Relaxed surfaces of InAsTe3 (Cm)

Miller indices refer to the conventional cell with roughly a = 15.5 Å, b = 4.2 Å, c = 6.4 Å, beta = 96.2°. A slab's termination, or an adsorbate's site, needn't be the most stable one. Unless it was free, the lattice is the bulk crystal's, which may come from another functional.

A (001) slab (2 As, 2 In and 6 Te atoms), relaxed in r2SCAN with the first 5 atoms held:
10
Lattice="4.1907 0 0 2.0953 7.6965 0 0 0 23.7919" pbc="T T F"
Te 2.095 1.011 5.899
In 4.191 0.851 7.63
As 2.095 4.613 7.975
Te 4.191 3.366 9.257
Te 2.095 6.587 9.668
Te 2.095 1.623 11.682
In 4.191 1.82 13.452
As 2.095 5.619 13.925
Te 4.191 4.269 15.056
Te 2.095 7.616 15.522

A (001) slab (2 As, 2 In and 6 Te atoms), relaxed in r2SCAN with the first 5 atoms held:
10
Lattice="4.1907 0 0 2.0953 7.6965 0 0 0 23.7919" pbc="T T F"
Te 2.095 7.653 5.83
Te 4.191 4.311 6.299
As 2.095 5.658 7.431
In 4.191 1.861 7.895
Te 2.095 1.654 9.668
Te 2.095 6.722 11.811
Te 4.191 3.436 12.042
As 2.095 4.637 13.378
In 4.191 0.998 13.815
Te 2.095 1.33 15.522

A (001) slab with H added as an adsorbate (4 As, 1 H, 4 In and 12 Te atoms), relaxed in r2SCAN with the first 10 atoms held:
21
Lattice="2.0953 7.6965 0 -8.3813 0 0 0 0 23.7919" pbc="T T F"
Te -6.286 7.653 5.83
Te -2.095 7.653 5.83
Te -4.191 4.311 6.299
Te 0 4.311 6.299
As -6.286 5.658 7.431
As -2.095 5.658 7.431
In -4.191 1.861 7.895
In 0 1.861 7.895
Te -6.286 1.654 9.668
Te -2.095 1.654 9.668
Te -6.306 6.644 11.847
Te -2.417 6.686 11.823
H 0.384 6.679 11.903
Te -4.209 3.411 12.104
Te -0.079 3.469 12.125
As -2.181 4.636 13.418
As -6.307 4.279 13.605
In -4.185 0.97 13.746
In -0.097 1.03 13.772
Te -6.327 1.764 15.344
Te -2.15 0.92 15.553

A (001) slab with H added as an adsorbate (4 As, 1 H, 4 In and 12 Te atoms), relaxed in r2SCAN with the first 10 atoms held:
21
Lattice="2.0953 7.6965 0 -8.3813 0 0 0 0 23.7919" pbc="T T F"
Te -6.286 7.653 5.83
Te -2.095 7.653 5.83
Te -4.191 4.311 6.299
Te 0 4.311 6.299
As -6.286 5.658 7.431
As -2.095 5.658 7.431
In -4.191 1.861 7.895
In 0 1.861 7.895
Te -6.286 1.654 9.668
Te -2.095 1.654 9.668
Te -1.915 6.975 11.7
Te -4.442 3.867 11.911
Te 1.053 6.936 12.023
Te -0.324 3.609 12.243
As -2.481 4.89 13.319
In -4.528 1.557 13.57
As 1.081 5.117 13.926
In -0.53 1.321 13.986
H -0.208 5.673 14.565
Te -6.576 0.474 15.087
Te -2.658 1.767 15.598

A (001) slab (4 As, 4 In and 12 Te atoms), relaxed in r2SCAN with the first 10 atoms held:
20
Lattice="2.0953 7.6965 0 -8.3813 0 0 0 0 23.7919" pbc="T T F"
Te -6.286 1.011 5.899
Te -2.095 1.011 5.899
In -4.191 0.851 7.63
In 0 0.851 7.63
As -6.286 4.613 7.975
As -2.095 4.613 7.975
Te -4.191 3.366 9.257
Te 0 3.366 9.257
Te -6.286 6.587 9.668
Te -2.095 6.587 9.668
Te -6.284 1.624 11.709
Te -2.095 1.617 11.706
In -4.182 1.767 13.483
In 0.006 1.764 13.48
As -6.352 5.514 13.952
As -2.155 5.518 13.953
Te -4.165 4.203 15.103
Te 0.023 4.199 15.108
Te -2.245 7.54 15.529
Te 1.942 7.539 15.525
